Relaxed point defects in NaNbSe2 (P63/mmc)

Each is one defect in a periodic cell, named by the atoms that it adds and removes. Nearby atoms may have rearranged, and its site needn't be the most stable one. Unless it was free, the lattice is the bulk crystal's, which may come from another functional.

Se in place of one Na atom (Na17Nb18Se37, charge -3), relaxed in r2SCAN+rVV10:
72
Lattice="10.6467 0 0 5.3234 9.2203 0 0 0 14.7729" pbc="T T T"
Na 9.038 2.789 -0.001
Na 5.326 3.073 0.019
Se 3.538 2.044 2.092
Se 7.119 2.04 2.091
Se 5.327 5.146 2.094
Se 8.859 5.115 2.068
Se 12.434 5.118 2.064
Se 10.648 8.209 2.063
Se 10.651 2.055 2.248
Se 7.098 8.198 2.242
Se 14.204 8.199 2.234
Nb 5.325 3.073 3.738
Nb 10.64 6.14 3.724
Nb 8.871 3.089 3.786
Nb 12.417 3.089 3.785
Nb 7.112 6.138 3.784
Nb 14.176 6.136 3.78
Nb 8.882 9.208 3.781
Nb 12.404 9.207 3.778
Nb 5.32 9.215 3.865
Se 3.568 2.059 5.4
Se 7.087 2.055 5.401
Se 5.326 5.11 5.403
Se 8.89 5.134 5.409
Se 12.405 5.136 5.405
Se 10.649 8.175 5.403
Se 10.652 2.085 5.465
Se 7.133 8.182 5.464
Se 14.164 8.178 5.462
Na 0.001 0 7.383
Na 3.579 0.003 7.383
Na 1.792 3.096 7.382
Na 5.326 3.076 7.376
Na 8.861 3.091 7.383
Na 7.108 6.13 7.385
Na 10.646 6.146 7.393
Na 14.182 6.127 7.385
Na 12.395 9.218 7.383
Se 1.808 1.043 9.302
Se 8.839 1.039 9.305
Se 5.32 7.136 9.307
Se 5.325 1.047 9.361
Se 3.568 4.089 9.363
Se 7.083 4.09 9.365
Se 10.645 4.109 9.365
Se 8.882 7.163 9.367
Se 12.404 7.16 9.368
Nb 0.006 0.006 10.903
Nb 3.572 0.013 10.984
Nb 7.088 0.012 10.985
Nb 1.796 3.086 10.986
Nb 5.332 3.081 11.045
Nb 8.861 3.081 10.988
Nb 3.554 6.133 10.987
Nb 7.098 6.135 10.989
Nb 10.645 6.146 11.029
Se 1.776 1.023 12.522
Se 8.872 1.016 12.526
Se 5.318 7.172 12.531
Se 5.324 1.011 12.704
Se 3.537 4.102 12.704
Se 7.114 4.105 12.703
Se 10.647 4.074 12.675
Se 8.854 7.183 12.677
Se 12.432 7.177 12.676
Na 10.644 6.146 14.749
Se 0.027 0.039 14.77
Na 3.252 0.004 14.769
Na 1.628 2.811 14.77
Na 6.94 6.427 14.766
Na 14.339 6.4 14.77
Na 12.713 9.217 14.769

Se in place of one Na atom (Na17Nb18Se37, charge -2, atomic moments summing to 0.8 μB), relaxed in r2SCAN+rVV10:
72
Lattice="10.6467 0 0 5.3234 9.2203 0 0 0 14.7729" pbc="T T T"
Na 5.325 3.074 0.015
Se 3.538 2.043 2.091
Se 7.116 2.043 2.091
Se 5.327 5.142 2.092
Se 8.861 5.116 2.068
Se 12.435 5.117 2.062
Se 10.648 8.21 2.06
Se 10.646 2.091 2.23
Se 7.129 8.176 2.222
Se 14.179 8.184 2.212
Nb 5.322 3.072 3.732
Nb 10.643 6.141 3.72
Nb 8.863 3.093 3.778
Nb 12.424 3.09 3.775
Nb 7.112 6.128 3.776
Nb 14.178 6.13 3.768
Nb 5.32 9.216 3.811
Nb 8.887 9.211 3.771
Nb 12.4 9.21 3.767
Se 3.567 2.058 5.395
Se 7.087 2.055 5.396
Se 10.651 2.072 5.438
Se 5.324 5.109 5.396
Se 8.894 5.134 5.404
Se 12.409 5.135 5.399
Se 7.122 8.188 5.437
Se 10.65 8.178 5.396
Se 14.177 8.185 5.433
Na 0.001 -0.001 7.383
Na 3.567 0.001 7.383
Na 1.785 3.087 7.382
Na 5.324 3.074 7.377
Na 8.865 3.084 7.383
Na 3.541 6.136 7.384
Na 7.103 6.136 7.384
Na 10.649 6.148 7.39
Na 12.406 9.218 7.383
Se 1.795 1.035 9.329
Se 8.85 1.033 9.331
Se 5.32 7.148 9.334
Se 5.324 1.043 9.367
Se 3.566 4.089 9.369
Se 7.079 4.089 9.37
Se 10.644 4.11 9.371
Se 8.882 7.161 9.372
Se 12.406 7.16 9.373
Nb 0.004 0.004 10.956
Nb 3.576 0.007 10.994
Nb 7.083 0.008 10.994
Nb 1.794 3.093 10.995
Nb 5.329 3.078 11.049
Nb 8.86 3.09 10.996
Nb 3.549 6.131 10.998
Nb 7.104 6.131 10.999
Nb 10.648 6.147 11.036
Se 1.804 1.038 12.539
Se 8.84 1.037 12.547
Se 5.32 7.14 12.554
Se 5.323 1.01 12.706
Se 3.536 4.102 12.707
Se 7.11 4.103 12.704
Se 10.646 4.076 12.677
Se 8.857 7.179 12.678
Se 12.431 7.176 12.677
Na 3.288 0.003 14.77
Na 7.355 0 14.77
Se 0.043 0.062 14.77
Na 1.643 2.842 14.771
Na 9.011 2.836 14.771
Na 10.646 6.145 14.755
Na 6.964 6.383 14.77
Na 14.323 6.37 14.77

Se in place of one Nb atom (Na18Nb17Se37, charge +1), relaxed in r2SCAN+rVV10:
72
Lattice="10.6467 0 0 5.3234 9.2203 0 0 0 14.7729" pbc="T T T"
Na 5.346 9.208 0.034
Se 7.098 2.056 2.042
Se 10.706 2.208 2.003
Se 8.872 5.135 2.04
Se 12.392 5.147 2.002
Se 14.1 8.074 1.998
Se 10.641 8.185 2.022
Se 3.547 2.027 2.06
Se 5.337 5.123 2.056
Se 7.123 8.174 2.061
Se 9.805 0.499 3.696
Nb 5.313 3.063 3.693
Nb 8.882 3.141 3.695
Nb 12.466 3.171 3.693
Nb 14.13 6.04 3.692
Nb 7.137 6.15 3.695
Nb 10.638 6.157 3.692
Nb 8.887 9.156 3.695
Nb 12.349 9.171 3.692
Se 3.547 2.028 5.327
Se 7.098 2.053 5.345
Se 5.335 5.124 5.331
Se 8.873 5.135 5.349
Se 7.126 8.172 5.33
Se 10.709 2.211 5.385
Se 12.393 5.148 5.384
Se 14.1 8.073 5.382
Se 10.643 8.184 5.366
Na 7.09 0.004 7.424
Na 5.329 3.068 7.404
Na 8.863 3.083 7.426
Na 7.11 6.184 7.399
Na 10.638 6.15 7.433
Na 5.348 9.209 7.353
Na 8.844 9.186 7.399
Na 1.829 3.079 7.459
Na 3.575 6.102 7.458
Se 1.775 1.016 9.433
Se 5.324 1.019 9.429
Se 8.882 1.02 9.427
Se 3.564 4.089 9.443
Se 7.103 4.1 9.431
Se 10.653 4.091 9.434
Se 5.332 7.175 9.432
Se 8.881 7.165 9.442
Se 12.429 7.169 9.431
Nb 0.01 0.004 11.08
Nb 3.559 0.003 11.081
Nb 7.11 0.004 11.08
Nb 1.785 3.07 11.08
Nb 5.346 3.07 11.08
Nb 8.884 3.074 11.08
Nb 10.665 6.146 11.08
Nb 3.565 6.154 11.079
Nb 7.108 6.152 11.08
Se 1.776 1.016 12.729
Se 5.324 1.018 12.73
Se 8.881 1.019 12.733
Se 3.564 4.09 12.716
Se 7.103 4.1 12.73
Se 10.654 4.092 12.727
Se 5.33 7.175 12.727
Se 8.881 7.166 12.72
Se 12.43 7.168 12.724
Na 7.09 0.003 14.736
Na 1.829 3.077 14.702
Na 8.862 3.084 14.735
Na 3.574 6.101 14.702
Na 10.638 6.15 14.727
Na 5.329 3.069 14.756
Na 7.111 6.185 14.762
Na 8.843 9.186 14.763

Se in place of one Nb atom (Na18Nb17Se37, charge -1), loosely relaxed in r2SCAN+rVV10:
72
Lattice="10.6467 0 0 5.3234 9.2203 0 0 0 14.7729" pbc="T T T"
Na 8.881 3.052 0.024
Na 12.361 3.068 0.029
Na 10.583 6.17 0.015
Na 14.171 6.205 0.029
Na 12.453 9.213 0.028
Na 10.641 0.005 0.106
Na 5.26 3.108 0.052
Se 7.389 8.025 1.654
Se 7.035 2.084 2.032
Se 12.375 5.155 1.985
Se 10.654 8.204 2.049
Se 3.459 2.036 2.088
Se 10.61 2.107 2.052
Se 8.855 5.104 2.069
Se 5.296 5.21 2.093
Se 14.143 8.199 2.059
Nb 7.057 0.04 3.692
Nb 5.267 3.099 3.692
Nb 8.804 3.053 3.693
Nb 12.328 3.195 3.691
Nb 10.652 6.137 3.693
Nb 14.043 6.154 3.692
Nb 7.182 6.291 3.692
Se 6.151 8.801 3.691
Nb 8.813 9.057 3.693
Se 3.459 2.036 5.295
Se 10.609 2.101 5.329
Se 8.856 5.103 5.317
Se 5.296 5.209 5.293
Se 10.654 8.203 5.336
Se 14.144 8.197 5.326
Se 7.035 2.083 5.353
Se 12.376 5.154 5.4
Se 7.388 8.025 5.732
Na 10.641 0.004 7.281
Na 5.259 3.107 7.333
Na 8.883 3.052 7.36
Na 12.361 3.067 7.355
Na 10.583 6.17 7.37
Na 14.171 6.204 7.357
Na 12.455 9.213 7.357
Na 3.661 0.103 7.472
Na 7.067 5.996 7.475
Se 1.77 1.026 9.429
Se 5.348 1.04 9.44
Se 8.887 1.015 9.425
Se 3.535 4.102 9.42
Se 7.097 4.066 9.44
Se 10.639 4.103 9.429
Se 5.317 7.169 9.429
Se 8.87 7.173 9.437
Se 12.41 7.172 9.429
Nb 0.011 -0.001 11.079
Nb 3.56 0.011 11.079
Nb 7.121 0.002 11.079
Nb 5.314 3.087 11.078
Nb 8.889 3.062 11.08
Nb 12.421 3.08 11.078
Nb 7.101 6.144 11.078
Nb 10.644 6.155 11.079
Nb 14.194 6.152 11.079
Se 1.771 1.026 12.73
Se 5.349 1.04 12.718
Se 8.887 1.013 12.733
Se 3.535 4.102 12.737
Se 7.097 4.067 12.717
Se 10.64 4.103 12.729
Se 5.317 7.168 12.729
Se 8.87 7.171 12.719
Se 12.41 7.172 12.729
Na 3.66 0.102 14.684
Na 7.067 5.996 14.683

Se in place of one Nb atom (Na18Nb17Se37, charge -3), relaxed in r2SCAN+rVV10:
72
Lattice="10.6467 0 0 5.3234 9.2203 0 0 0 14.7729" pbc="T T T"
Na 3.597 6.138 0.002
Na 10.662 6.106 0.039
Na 12.432 9.2 0.047
Na 5.372 3.061 0.059
Na 7.088 6.215 0.064
Na 8.837 9.172 0.079
Na 10.65 0.097 0.213
Se 10.76 2.462 1.685
Se 3.588 2.033 2.032
Se 7.127 2.016 2.04
Se 8.849 5.193 2.023
Se 12.465 5.203 2.019
Se 14.13 8.081 2.031
Se 7.085 8.194 2.043
Se 10.663 8.198 2.046
Se 5.329 5.109 2.063
Nb 8.986 3.15 3.604
Nb 12.47 3.165 3.626
Se 9.691 0.576 3.7
Nb 5.333 3.049 3.7
Nb 7.1 6.126 3.705
Nb 10.637 6.153 3.695
Nb 8.887 9.19 3.686
Nb 3.508 6.033 3.774
Nb 12.399 9.086 3.776
Se 3.542 2.036 5.326
Se 7.146 2.049 5.347
Se 10.721 2.188 5.35
Se 8.871 5.116 5.333
Se 7.088 8.183 5.348
Se 5.354 5.075 5.371
Se 12.378 5.065 5.379
Se 10.595 8.185 5.382
Se 13.944 7.898 5.675
Na 15.904 9.186 7.173
Na 5.352 3.023 7.329
Na 8.887 3.083 7.343
Na 7.115 6.194 7.318
Na 8.802 9.181 7.321
Na 1.811 3.05 7.393
Na 10.672 6.151 7.352
Na 12.359 9.219 7.396
Na 3.539 5.98 7.464
Se 1.765 1.01 9.422
Se 5.314 1.01 9.428
Se 8.875 1.02 9.421
Se 3.571 4.067 9.448
Se 7.102 4.102 9.416
Se 10.653 4.091 9.423
Se 5.331 7.179 9.423
Se 8.88 7.166 9.429
Se 12.422 7.162 9.442
Nb 0.007 0.005 11.079
Nb 1.786 3.066 11.08
Nb 5.357 3.055 11.078
Nb 8.878 3.078 11.075
Nb 10.662 6.146 11.077
Nb 3.568 6.16 11.078
Nb 7.106 6.158 11.077
Nb 8.876 9.219 11.082
Nb 12.427 9.218 11.082
Se 1.777 1.016 12.734
Se 5.325 1.01 12.744
Se 8.876 1.02 12.736
Se 3.592 4.1 12.712
Se 7.098 4.111 12.725
Se 10.656 4.101 12.709
Se 5.332 7.188 12.736
Se 8.885 7.165 12.733
Se 12.429 7.162 12.736
Na 8.824 3.143 14.747
Na 1.93 3.17 14.696

Se in place of one Nb atom (Na18Nb17Se37, charge -2, atomic moments summing to 0.8 μB), relaxed in r2SCAN+rVV10:
72
Lattice="10.6467 0 0 5.3234 9.2203 0 0 0 14.7729" pbc="T T T"
Na 5.366 3.065 0.04
Na 10.661 6.104 0.03
Na 7.089 6.216 0.048
Na 12.43 9.205 0.027
Na 8.84 9.175 0.064
Na 10.653 0.095 0.195
Se 10.758 2.463 1.693
Se 3.584 2.03 2.035
Se 7.119 2.014 2.039
Se 8.857 5.184 2.024
Se 12.465 5.202 2.025
Se 14.123 8.084 2.03
Se 10.67 8.198 2.048
Se 5.33 5.116 2.066
Se 7.092 8.192 2.059
Nb 8.974 3.137 3.601
Nb 12.455 3.156 3.622
Se 9.686 0.567 3.685
Nb 5.332 3.05 3.697
Nb 7.116 6.139 3.701
Nb 10.642 6.154 3.694
Nb 8.882 9.176 3.687
Nb 3.507 6.051 3.767
Nb 12.403 9.095 3.781
Se 3.539 2.032 5.318
Se 7.14 2.05 5.348
Se 10.709 2.183 5.348
Se 8.876 5.108 5.327
Se 7.094 8.179 5.333
Se 5.355 5.081 5.363
Se 12.385 5.067 5.368
Se 10.6 8.182 5.382
Se 13.937 7.908 5.681
Na 15.907 9.178 7.203
Na 5.348 3.027 7.346
Na 7.118 6.189 7.332
Na 8.803 9.181 7.339
Na 7.036 0.005 7.415
Na 1.808 3.047 7.403
Na 8.884 3.08 7.361
Na 10.678 6.152 7.359
Na 3.548 5.989 7.472
Se 1.765 1.01 9.426
Se 5.314 1.011 9.433
Se 8.875 1.02 9.425
Se 3.567 4.067 9.448
Se 7.104 4.102 9.422
Se 10.656 4.093 9.424
Se 5.333 7.176 9.425
Se 8.883 7.165 9.431
Se 12.422 7.162 9.446
Nb 0.007 0.005 11.08
Nb 1.786 3.065 11.081
Nb 5.354 3.061 11.079
Nb 8.883 3.077 11.075
Nb 10.662 6.146 11.08
Nb 3.569 6.158 11.078
Nb 7.108 6.158 11.078
Nb 8.876 9.219 11.084
Nb 12.429 9.219 11.084
Se 1.775 1.015 12.735
Se 5.323 1.013 12.741
Se 8.877 1.02 12.735
Se 3.588 4.101 12.711
Se 7.1 4.111 12.724
Se 10.657 4.101 12.71
Se 5.332 7.188 12.734
Se 8.884 7.164 12.732
Se 12.429 7.163 12.737
Na 8.821 3.135 14.736
Na 1.926 3.163 14.687
Na 3.597 6.142 14.758

One Na vacancy (Na37Nb38Se76, charge -1), relaxed in r2SCAN+rVV10:
151
Lattice="-12.4212 -9.2203 0 -14.1956 6.1469 0 -7.0978 0 -14.7729" pbc="T T T"
Na -28.406 -0.006 -14.771
Na -21.295 0.016 -14.769
Se -23.062 -7.177 -12.724
Se -19.52 -7.205 -12.709
Se -15.98 -7.176 -12.723
Se -28.41 -4.092 -12.737
Se -24.846 -4.101 -12.737
Se -21.291 -4.116 -12.737
Se -17.75 -4.116 -12.737
Se -14.194 -4.098 -12.737
Se -26.619 -1.022 -12.737
Se -23.067 -1.026 -12.736
Se -19.522 -1.028 -12.737
Se -15.972 -1.026 -12.741
Se -12.406 -1.02 -12.738
Se -8.845 -1.009 -12.709
Se -24.83 2.06 -12.736
Se -21.295 2.057 -12.723
Se -17.76 2.059 -12.737
Se -14.199 2.05 -12.738
Se -19.549 5.138 -12.709
Nb -21.285 -6.153 -11.071
Nb -17.755 -6.152 -11.07
Nb -14.196 -6.145 -11.081
Nb -30.177 -3.079 -11.07
Nb -26.622 -3.074 -11.086
Nb -23.067 -3.078 -11.086
Nb -19.52 -3.078 -11.084
Nb -15.973 -3.075 -11.088
Nb -12.419 -3.071 -11.085
Nb -24.841 0.003 -11.085
Nb -21.294 -0.002 -11.081
Nb -17.747 0.002 -11.087
Nb -14.194 -0.001 -11.088
Nb -10.639 -0.006 -11.071
Nb -7.099 -0.001 -11.052
Nb -23.069 3.083 -11.07
Nb -19.521 3.083 -11.07
Nb -15.975 3.074 -11.085
Nb -12.423 3.072 -11.082
Se -19.52 -7.168 -9.403
Se -15.969 -7.169 -9.423
Se -28.392 -4.102 -9.429
Se -24.844 -4.098 -9.434
Se -21.293 -4.098 -9.428
Se -17.745 -4.095 -9.428
Se -14.196 -4.094 -9.433
Se -10.65 -4.097 -9.428
Se -26.616 -1.024 -9.434
Se -23.069 -1.028 -9.433
Se -19.517 -1.027 -9.432
Se -15.971 -1.025 -9.436
Se -12.425 -1.025 -9.429
Se -8.876 -1.027 -9.403
Se -21.294 2.045 -9.422
Se -17.744 2.046 -9.429
Se -14.199 2.046 -9.434
Se -10.65 2.049 -9.424
Se -19.517 5.119 -9.403
Na -21.295 -6.147 -7.38
Na -17.742 -6.14 -7.381
Na -14.195 -6.138 -7.393
Na -26.619 -3.076 -7.4
Na -23.065 -3.076 -7.391
Na -19.518 -3.073 -7.385
Na -15.97 -3.072 -7.388
Na -12.422 -3.066 -7.386
Na -8.872 -3.076 -7.378
Na -24.843 0.003 -7.395
Na -21.292 -0.007 -7.387
Na -17.744 -0.001 -7.385
Na -14.197 0 -7.389
Na -10.65 0.002 -7.383
Na -7.096 0.002 -7.374
Na -3.549 0 -7.387
Na -19.52 3.065 -7.38
Na -15.973 3.067 -7.392
Na -12.42 3.074 -7.393
Se -14.198 -8.192 -5.37
Se -12.42 -5.118 -5.352
Se -24.839 -2.046 -5.371
Se -17.745 4.097 -5.351
Se -14.195 4.094 -5.37
Se -23.065 -5.122 -5.35
Se -19.516 -5.119 -5.34
Se -15.971 -5.119 -5.344
Se -21.29 -2.048 -5.344
Se -17.744 -2.048 -5.337
Se -14.198 -2.046 -5.341
Se -10.646 -2.045 -5.341
Se -7.099 -2.049 -5.34
Se -23.065 1.024 -5.346
Se -19.518 1.021 -5.34
Se -15.97 1.022 -5.345
Se -12.422 1.024 -5.346
Se -8.871 1.024 -5.339
Se -5.323 1.028 -5.344
Nb -14.194 -6.156 -3.703
Nb -10.646 -6.157 -3.704
Nb -21.291 -6.145 -3.691
Nb -17.74 -6.147 -3.688
Nb -26.616 -3.073 -3.722
Nb -23.076 -3.067 -3.703
Nb -19.521 -3.072 -3.685
Nb -15.968 -3.075 -3.686
Nb -12.421 -3.072 -3.692
Nb -8.873 -3.076 -3.688
Nb -21.296 -0.002 -3.689
Nb -17.742 0.002 -3.686
Nb -14.195 0.005 -3.689
Nb -10.648 0.005 -3.688
Nb -7.093 0.001 -3.687
Nb -3.538 0.006 -3.703
Nb -19.518 3.072 -3.692
Nb -15.96 3.079 -3.703
Nb -12.43 3.08 -3.703
Se -14.166 -8.211 -2.065
Se -12.42 -5.13 -2.051
Se -24.87 -2.064 -2.065
Se -17.735 4.103 -2.051
Se -14.195 4.131 -2.064
Se -19.516 -5.123 -2.035
Se -15.955 -5.132 -2.036
Se -8.884 -5.133 -2.038
Se -21.309 -2.053 -2.036
Se -7.096 -2.052 -2.037
Se -17.743 -2.048 -2.033
Se -14.192 -2.045 -2.036
Se -10.648 -2.047 -2.037
Se -19.521 1.025 -2.036
Se -15.965 1.043 -2.037
Se -12.424 1.043 -2.037
Se -8.869 1.028 -2.036
Se -5.305 1.019 -2.037
Se -10.653 4.104 -2.05
Na -17.73 -6.157 0
Na -14.144 -6.24 -0.001
Na -10.699 -6.236 -0.002
Na -23.175 -3.072 0.001
Na -19.531 -3.073 0
Na -15.961 -3.084 0.001
Na -12.42 -3.089 -0.004
Na -8.88 -3.087 0.001
Na -5.309 -3.067 -0.003
Na -17.737 0.014 -0.001
Na -10.656 0.011 -0.001
Na -7.087 0 -0.001
Na -3.443 0 -0.002
Na -8.887 3.084 0
Na -15.918 3.163 0.001
Na -12.474 3.167 0
